Relaxed structures: amorphous La53Ta27Al15Hf5 oxide

A learned potential made each cell by melting and quenching, and DFT then relaxed it at 0 K.

A cell of the glass, with its volume free (Al5Hf2La19O65Ta10), relaxed in r2SCAN+rVV10:
101
Lattice="11.5386 0 0 0 11.5386 0 0 0 11.5386" pbc="T T T"
La 9.312 1.698 0.043
La 2.206 8.135 0.023
O 1.137 4.572 0.135
O 11.512 0.339 0.242
O 10.294 5.261 0.434
O 5.805 11.068 0.511
O 9.167 10.878 0.61
O 0.063 9.202 0.704
Hf 7.407 9.962 1.184
O 7.665 5.651 1.348
Al 5.835 2.693 1.481
La 10.316 7.609 1.791
O 7.527 2.375 1.9
O 10.819 3.094 1.898
Ta 0.424 4.593 1.935
O 4.919 4.118 2.012
O 1.267 6.669 1.974
La 5.383 6.507 2.121
O 5.92 8.755 2.086
O 2.649 9.094 2.137
O 8.523 8.757 2.434
La 0.834 10.901 2.41
La 4.533 10.689 2.612
O 5.318 1.484 2.707
O 1.887 3.906 2.751
O 7.17 11.079 2.964
La 8.886 3.966 3.148
O 10.704 5.576 3.131
O 2.58 0.471 3.273
Al 7.075 1.265 3.337
O 0.211 8.8 3.412
Ta 1.846 7.851 3.571
La 3.566 2.648 3.777
O 8.856 1.534 3.892
O 3.493 6.648 3.938
O 6.031 6.911 4.39
La 7.328 8.864 4.366
O 11.304 11.467 4.484
O 7.547 4.689 4.739
O 2.593 9.15 4.822
O 0.977 6.693 4.909
O 5.256 10.177 4.892
O 6.6 1.997 4.993
Ta 9.636 0.383 5.124
O 4.76 4.297 5.114
O 9.247 7.129 5.129
Ta 10.768 6.036 5.194
O 10.28 4.216 5.298
Ta 4.57 6.223 5.524
O 8.635 10.483 5.698
Al 4.013 9.334 5.808
O 3.492 1.613 5.859
Ta 6.543 3.715 5.99
La 1.599 0.347 6.097
O 1.017 2.567 6.591
O 4.65 7.911 6.578
La 5.43 0.49 6.698
O 9.928 1.09 6.807
O 6.068 5.619 6.893
O 3.315 5.722 6.955
O 10.812 6.13 7.102
O 3.601 10.516 7.061
O 5.399 2.828 7.299
O 7.964 3.712 7.334
La 8.3 6.154 7.375
La 10.68 3.315 7.517
La 3.014 3.453 7.519
O 1.072 9.982 7.569
O 6.678 10.538 8.1
La 11.461 8.219 8.296
La 8.844 10.906 8.338
O 8.846 8.259 8.364
O 2.008 0.657 8.56
Ta 2.682 10.152 8.792
O 0.969 4.373 8.915
La 4.465 6.741 8.862
O 2.341 8.253 9.005
O 4.978 0.895 9.057
La 6.339 2.86 9.425
O 4.303 4.491 9.376
O 9.777 5.172 9.423
O 4.369 9.638 9.648
O 11.03 1.934 9.716
O 10.558 10.071 9.66
O 7.247 6.435 9.823
O 7.765 0.822 9.932
Al 8.11 8.059 9.951
Hf 5.899 10.966 9.984
Ta 1.094 0.977 10.24
Ta 11.514 5.209 10.238
O 0.438 6.976 10.261
O 1.918 10.622 10.53
O 7.288 9.405 10.644
O 8.117 3.689 10.897
O 2.203 2.118 11.053
Ta 8.47 5.522 11.196
O 9.164 7.459 11.196
O 5.296 2.606 11.407
Al 10.654 10.339 11.354
La 3.505 4.128 11.502
O 3.952 6.564 11.465

A cell of the glass, with its volume free (Al6Hf2La19O64Ta9), relaxed in r2SCAN+rVV10:
100
Lattice="11.3515 0 0 0 11.3515 0 0 0 11.3515" pbc="T T T"
O 6.223 5.162 0.248
O 0.655 4.934 0.279
O 10.781 2.055 0.371
O 6.781 7.853 0.438
Ta 0.951 3.137 0.718
O 0.082 8.932 0.696
Ta 8.689 1.934 0.945
O 9.629 7.229 1.115
O 2.501 2.157 1.242
O 6.882 2.07 1.315
O 6.386 10.788 1.326
O 3.606 5.118 1.448
La 8.415 5.316 1.427
La 4.833 7.081 1.562
O 1.783 7.209 1.554
La 8.312 9.167 1.803
O 9.381 0.292 1.92
La 4.653 3.083 1.858
O 3.623 9.927 2.005
Ta 11.324 7.514 2.161
O 9.092 3.194 2.527
O 0.58 3.432 2.574
O 10.715 5.722 2.835
Ta 5.198 10.472 2.755
O 0.987 10.942 2.943
O 6.204 8.837 2.971
O 10.261 8.951 3.122
O 6.567 6.37 3.411
O 6.332 3.59 3.457
La 2.352 5.522 3.568
O 5.042 0.839 3.656
O 3.388 3.462 3.698
O 3.733 7.615 3.652
Ta 10.62 11.016 3.753
La 1.885 1.842 3.863
Hf 10.437 3.922 3.952
O 0.863 7.576 3.973
La 7.551 1.764 4.073
O 10.756 1.493 4.163
O 8.683 10.793 4.32
Al 6.122 4.978 4.415
La 2.306 9.394 4.43
Hf 5.485 7.741 4.63
O 4.768 9.814 4.743
O 4.609 5.685 4.987
O 0.789 3.88 5.055
O 9.669 5.444 5.169
O 7.478 8.486 5.338
O 8.979 3.068 5.392
O 11.284 10.203 5.356
O 2.785 0.241 5.473
La 10.498 7.651 5.624
O 6.681 0.212 5.742
Al 7.797 10.234 5.696
Ta 4.694 0.437 5.858
O 6.894 4.797 5.991
O 4.773 2.177 6.392
O 0.922 6.226 6.519
Ta 8.686 4.493 6.635
Al 0.771 4.496 6.701
O 5.61 7.535 6.694
O 2.275 8.788 6.988
La 4.419 4.687 7.129
O 8.643 6.564 7.319
Ta 7.4 7.938 7.281
O 8.222 9.674 7.348
O 2.089 3.652 7.48
O 10.552 4.274 7.49
O 4.697 10.774 7.49
La 0.93 10.813 7.633
Al 1.429 7.367 7.799
O 11.11 8.257 7.791
O 3.08 6.367 8.064
O 8.126 3.472 8.18
La 4.168 8.398 8.382
O 2.741 0.991 8.629
O 10.798 0.775 8.79
O 5.987 5.498 8.826
Al 2.567 2.692 8.875
Al 4.238 0.23 9.034
O 6.654 8.265 9.043
La 10.196 2.846 9.32
O 4.021 3.575 9.414
O 5.655 1.09 9.599
O 1.358 7.314 9.666
O 1.095 10.112 9.807
La 6.475 3.209 9.851
La 10.342 7.722 10.031
O 1.356 3.035 10.084
O 4.227 10.145 10.057
O 8.405 6.221 10.238
Ta 6.586 6.577 10.288
La 6.866 10.532 10.28
La 2.673 5.488 10.412
O 8.492 1.021 10.607
O 4.365 7.235 10.604
O 8.96 9.566 10.759
La 10.73 11.075 10.963
O 8.674 3.582 11.201
La 2.34 9.072 11.347

A cell of the glass, with its volume free (Al5Hf2La19O65Ta10), relaxed in r2SCAN+rVV10:
101
Lattice="11.5456 0 0 0 11.5456 0 0 0 11.5456" pbc="T T T"
O 4.71 6.844 0.388
O 10.654 4.911 0.469
Ta 5.669 8.525 0.477
Ta 4.558 2.414 0.568
O 8.082 4.612 0.711
O 7.246 9.613 1.085
O 9.373 2.297 1.436
O 9.825 9.369 1.382
O 4.391 9.451 1.383
O 6.235 2.823 1.511
La 6.089 5.316 1.539
O 3.67 4.153 1.592
O 9.303 6.834 1.711
O 0.371 1.343 1.815
La 0.231 7.612 1.793
O 4.069 1.383 2.088
Ta 8.177 8.311 2.158
La 9.892 0.35 2.448
O 6.365 7.623 2.382
La 9.526 4.346 2.799
La 2.036 1.065 3.238
Al 3.491 4.813 3.192
O 2.827 6.433 3.201
O 1.464 8.866 3.24
La 5.957 2.024 3.584
O 11.027 6.133 3.631
La 3.92 8.542 3.57
O 5.181 4.637 3.682
O 8.673 8.906 3.861
O 8.277 6.177 4.036
O 7.77 3.46 4.181
O 2.371 3.937 4.179
O 0.006 11.243 4.153
O 7.822 0.722 4.276
O 10.216 2.076 4.53
O 2.843 10.734 4.724
O 5.482 10.477 4.763
O 3.991 1.62 5.002
Al 8.548 2.139 5.094
La 1.249 6.186 5.075
Hf 1.019 9.605 5.058
Ta 9.585 7.028 5.157
O 5.072 7.432 5.325
O 11.098 8.236 5.302
O 1.359 1.778 5.412
La 6.4 5.587 5.428
La 7.693 10.151 5.737
Ta 11.233 0.907 5.818
Ta 4.322 11.427 5.822
O 2.317 8.219 5.896
Hf 2.87 3.14 5.971
O 10.209 5.583 6.149
O 4.535 4.231 6.447
O 9.531 11.508 6.391
O 8.406 7.717 6.458
O 8.194 2.64 6.744
O 1.536 4.519 6.748
O 0.66 10.919 6.676
O 5.792 0.816 6.832
O 10.977 2.002 7.344
La 4.293 7.973 7.383
O 3.823 10.447 7.382
Al 6.814 2.047 7.632
O 6.437 9.396 7.615
O 2.961 2.191 7.775
O 5.896 6.205 7.899
La 10.238 4.108 8.03
Al 5.01 4.665 8.122
Al 1.725 4.94 8.411
O 6.096 3.351 8.546
O 0.468 6.154 8.727
La 1.725 10.432 8.673
La 9.695 0.459 8.761
O 3.427 5.221 8.797
O 7.432 1.002 8.939
La 7.613 7.809 8.907
O 2.305 8.206 9.156
O 11.262 9.283 9.166
La 5.557 11.116 9.22
O 1.122 3.659 9.448
Ta 2.261 1.923 9.484
O 0.684 0.945 9.575
O 8.8 5.423 9.553
O 3.279 0.331 9.71
O 9.601 2.617 9.778
O 8.775 9.755 9.787
Ta 0.654 7.673 9.921
O 5.604 8.961 10.178
La 7.409 2.847 10.716
O 10.261 7.506 10.764
O 5.517 1.265 11.001
Ta 10.233 9.697 11.037
O 5.233 4.062 11.082
O 10.271 0.004 11.239
O 2.791 2.654 11.191
La 3.147 5.324 11.206
Ta 9.159 5.955 11.342
O 1.333 6.721 11.435
O 7.506 7.172 11.413
O 0.562 9.192 11.431
La 11.192 2.538 11.523

A cell of the glass, with its volume free (Al5HfLa19O63Ta10), relaxed in r2SCAN+rVV10:
98
Lattice="11.492 0 0 0 11.492 0 0 0 11.492" pbc="T T T"
O 6.448 7.824 0.03
Al 9.604 9.145 0.009
Ta 7.616 3.174 0.078
O 8.547 1.558 0.713
O 0.9 7.087 0.704
O 9.044 4.13 0.808
La 4.615 1.465 1.142
O 1.283 3.476 1.142
La 3.207 5.288 1.132
O 6.29 2.994 1.534
O 5.422 10.218 1.504
La 8.238 6.515 1.617
O 9.025 8.981 1.663
La 7.68 10.813 1.798
O 2.889 9.662 2.003
O 2.532 0.95 2.24
O 5.129 6.082 2.213
Ta 0.44 7.148 2.545
La 9.458 2.786 2.701
Ta 1.793 2.607 2.806
O 3.471 3.556 2.935
O 10.359 6.245 2.935
O 0.018 1.588 3.116
Ta 4.254 10.209 3.149
O 1.939 6.267 3.194
O 8.06 4.615 3.288
O 0.297 8.793 3.338
O 5.339 0.356 3.418
O 7.933 1.107 3.366
La 1.048 10.933 3.55
Al 5.391 6.983 3.685
La 5.973 3.947 3.802
O 7.163 7.25 3.839
O 4.775 8.613 3.94
O 0.749 3.842 4.013
O 7.604 10.104 4.568
O 2.101 1.87 4.723
O 3.127 10.672 4.673
O 4.636 5.866 4.85
Ta 6.887 0.455 4.891
O 9.914 3.079 5.123
La 9.12 5.544 5.197
Al 7.508 8.416 5.183
Ta 0.118 2.28 5.264
La 2.412 4.985 5.281
O 5.928 2.151 5.382
O 11.356 0.396 5.496
O 7.092 4.579 6.024
O 8.952 7.817 6.013
O 8.239 0.96 6.104
O 5.579 11.164 6.104
La 3.849 1.365 6.215
O 6.143 8.104 6.261
La 4.252 9.348 6.518
O 0.825 3.126 6.759
O 1.324 6.216 6.915
La 9.696 10.788 6.876
O 3.709 3.939 7.019
La 5.564 5.946 7.071
O 1.582 9.169 7.309
La 7.446 2.673 7.521
O 9.502 5.168 7.497
O 3.703 7.402 7.901
O 3.638 11.171 8.041
Ta 1.847 7.6 8.188
O 5.13 1.965 8.297
La 0.04 4.614 8.367
O 8.632 9.404 8.403
O 11.066 0.093 8.494
La 9.094 7.231 8.524
O 8.216 0.526 8.667
O 6.825 6.89 8.914
Hf 3.775 3.556 8.988
O 0.141 6.995 9.15
O 2.566 1.839 9.303
O 5.313 4.77 9.257
Ta 4.896 0.359 9.447
O 5.962 10.292 9.401
Al 7.723 10.495 9.38
La 1.514 10.906 9.423
O 2.079 4.441 9.659
O 8.176 3.022 9.771
O 1.985 8.486 9.999
O 11.293 3.109 10.101
La 9.92 1.12 10.24
Ta 5.944 6.331 10.476
O 5.959 1.342 10.737
Al 0.261 7.892 10.722
Ta 1.524 2.678 10.786
O 3.705 11.262 10.804
O 4.105 6.654 10.91
O 9.77 7.47 10.963
O 11.235 9.594 10.983
O 8.499 10.44 10.969
O 0.829 0.975 11.162
O 3.529 3.154 11.328
O 6.903 5.095 11.476
La 4.18 8.979 11.475

A cell of the glass, with its volume free (Al6Hf2La19O64Ta9), relaxed in r2SCAN+rVV10:
100
Lattice="11.2524 0 0 0 11.2524 0 0 0 11.2524" pbc="T T T"
O 5.105 2.027 0.157
O 0.549 4.678 0.183
O 10.136 1.09 0.325
O 9.079 3.471 0.315
Al 5.516 0.35 0.447
La 7.247 4.957 0.404
Ta 0.024 9.065 0.55
Ta 8.397 1.716 0.837
O 1.876 1.961 0.829
O 3.639 4.376 0.857
O 8.112 6.979 0.983
O 7.077 0.262 1.237
Al 3.435 9.368 1.261
Al 0.186 5.935 1.39
O 1.685 9.436 1.667
O 4.361 10.851 1.67
O 7.138 2.874 1.862
O 10.74 7.552 1.889
O 10.019 9.92 1.853
O 3.978 7.876 2.028
La 11.133 2.908 2.125
O 1.842 6.175 2.058
O 6.847 8.872 2.076
O 5.887 5.041 2.421
Hf 8.775 8.295 2.452
O 10.521 5.044 2.601
O 9.144 1.282 2.752
O 0.547 0.602 3.119
O 4.64 2.523 3.273
La 3.402 4.777 3.352
La 6.397 10.842 3.415
La 2.89 0.849 3.541
La 5.805 7.182 3.463
Ta 10.159 11.049 3.536
O 1.875 3.138 3.596
Ta 6.363 3.448 3.554
La 1.514 7.975 3.636
O 8.43 9.977 3.875
O 8.279 7.251 4.048
O 8.074 3.905 4.239
O 10.883 9.278 4.392
O 2.482 9.898 4.559
O 10.682 3.172 4.673
La 9.693 5.501 4.755
O 6.66 1.806 4.947
O 5.435 4.649 4.864
O 3.347 6.858 4.995
O 6.055 8.882 5.006
O 4.743 0.071 5.27
O 0.924 5.384 5.292
O 10.059 0.366 5.373
Ta 1.129 3.305 5.482
O 1.878 1.475 5.681
La 8.861 2.321 5.941
La 3.995 9.033 6.083
La 8.386 8.964 6.074
La 0.725 10.387 6.199
O 2.88 4.154 6.29
Ta 5.928 0.808 6.587
O 1.434 7.921 6.619
Ta 2.097 6.146 6.739
O 8.572 4.568 6.806
O 9.42 6.953 6.822
O 7.372 10.992 6.897
La 5.138 4.367 7.073
O 0.483 3.109 7.234
O 6.288 6.309 7.436
O 6.564 2.44 7.516
O 10.251 9.782 7.697
O 2.504 10.428 7.833
O 3.714 6.361 7.883
O 4.693 0.599 7.993
La 2.458 1.709 7.985
Ta 8.177 5.95 8.051
O 1.002 5.745 8.206
O 4.931 8.819 8.287
O 9.215 2.266 8.356
Al 5.192 7.122 8.581
La 10.818 7.731 8.721
O 7.891 7.847 8.68
Al 7.615 2.687 8.951
O 7.209 4.395 9.219
Hf 3.915 10.247 9.333
La 9.811 0.15 9.383
O 3.319 3.435 9.44
La 10.917 3.891 9.444
O 9.507 5.805 9.404
O 0.596 1.579 9.454
O 3.035 0.713 10.24
O 7.645 1.507 10.279
O 5.473 6.766 10.282
O 5.653 10.509 10.374
O 9.707 9.094 10.611
O 0.664 10.461 10.647
La 7.121 8.614 10.73
Al 1.336 0.786 10.837
O 3.363 8.967 10.788
O 0.754 7.511 10.911
Ta 3.446 2.779 11.177
La 3.015 6.539 11.228

A cell of the glass, with its volume free (Al5Hf2La19O65Ta10), relaxed in r2SCAN+rVV10:
101
Lattice="11.3816 0 0 0 11.3816 0 0 0 11.3816" pbc="T T T"
O 4.045 3.255 0.173
O 4.056 0.274 0.298
O 3.595 6.634 0.316
Hf 8.28 5.134 0.529
Ta 7.906 0.528 0.862
O 6.315 1.697 0.876
O 9.29 10.44 0.909
La 1.768 8.364 0.967
O 8.084 7.088 1.296
Hf 4.331 1.886 1.517
O 4.158 9.183 1.489
O 2.132 1.955 1.6
O 9.825 4.836 1.695
La 5.675 6.981 1.947
O 0.863 10.816 1.916
O 1.396 5.202 2.003
O 9.016 1.567 2.052
O 6.909 4.656 2.116
O 11.006 8.423 2.156
Al 10.559 10.137 2.152
La 11.172 3.071 2.294
O 7.132 11.097 2.529
Al 1.848 0.618 2.75
O 4.566 3.2 3.026
O 3.405 7.034 3.141
O 3.571 0.514 3.159
La 9.801 6.68 3.284
Ta 2.051 5.824 3.649
O 9.886 10.836 3.694
Ta 8.296 0.68 3.82
Ta 6.125 4.045 3.789
O 5.813 8.364 3.78
O 0.954 1.416 4.012
O 6.884 2.063 3.97
O 5.369 5.78 4.053
La 5.235 10.583 4.224
O 10.62 4.39 4.327
O 0.645 6.81 4.389
O 2.095 4.226 4.577
O 7.752 4.37 4.936
O 3.224 9.054 4.888
O 9.358 1.934 4.95
La 3.278 2.223 4.983
Ta 4.565 7.584 5.022
Al 9.326 3.669 5.208
O 7.54 11.068 5.251
O 8.972 7.331 5.435
O 5.167 3.572 5.531
O 3.018 6.511 5.75
La 11.198 0.63 5.895
O 4.874 0.721 6.016
La 1.375 8.359 6.158
O 5.18 9.103 6.306
O 5.791 6.784 6.394
La 6.715 2.071 6.539
La 0.553 4.626 6.542
La 8.602 9.265 6.531
O 2.119 0.699 6.575
O 10.815 9.829 6.84
O 9.579 4.086 6.911
O 2.62 3.424 7.127
La 7.912 5.739 7.053
La 4.317 5.02 7.213
O 0.206 2.393 7.395
O 0.35 6.693 7.637
O 8.467 0.96 7.737
Al 5.912 8.246 7.699
Al 1.878 1.978 7.786
La 3.946 10.97 7.881
O 6.412 4.08 7.952
O 1.656 9.622 8.116
O 7.573 7.739 8.179
O 6.337 9.96 8.372
O 4.645 7.408 8.606
O 5.952 1.175 8.755
Ta 11.345 9.93 8.932
O 9.021 10.133 9.021
O 11.278 0.417 9.145
Ta 7.515 11.378 9.065
O 2.736 1.409 9.168
O 0.298 4.56 9.206
La 10.078 2.642 9.363
O 10.474 8.223 9.352
Ta 11.132 6.387 9.487
O 3.965 4.961 9.556
O 3.682 9.636 10.018
La 5.976 3.178 10.145
O 9.397 6.091 10.281
Ta 4.8 6.544 10.283
O 8.405 1.089 10.455
O 8.238 3.654 10.603
La 8.35 8.403 10.632
O 0.758 9.769 10.692
O 1.025 6.672 10.793
O 6.312 5.598 10.916
La 1.562 0.639 10.977
O 5.855 8.152 11.026
O 6.787 10.604 11.022
La 2.083 4.386 11.103
O 0.2 2.659 11.246
Ta 4.879 9.944 11.339
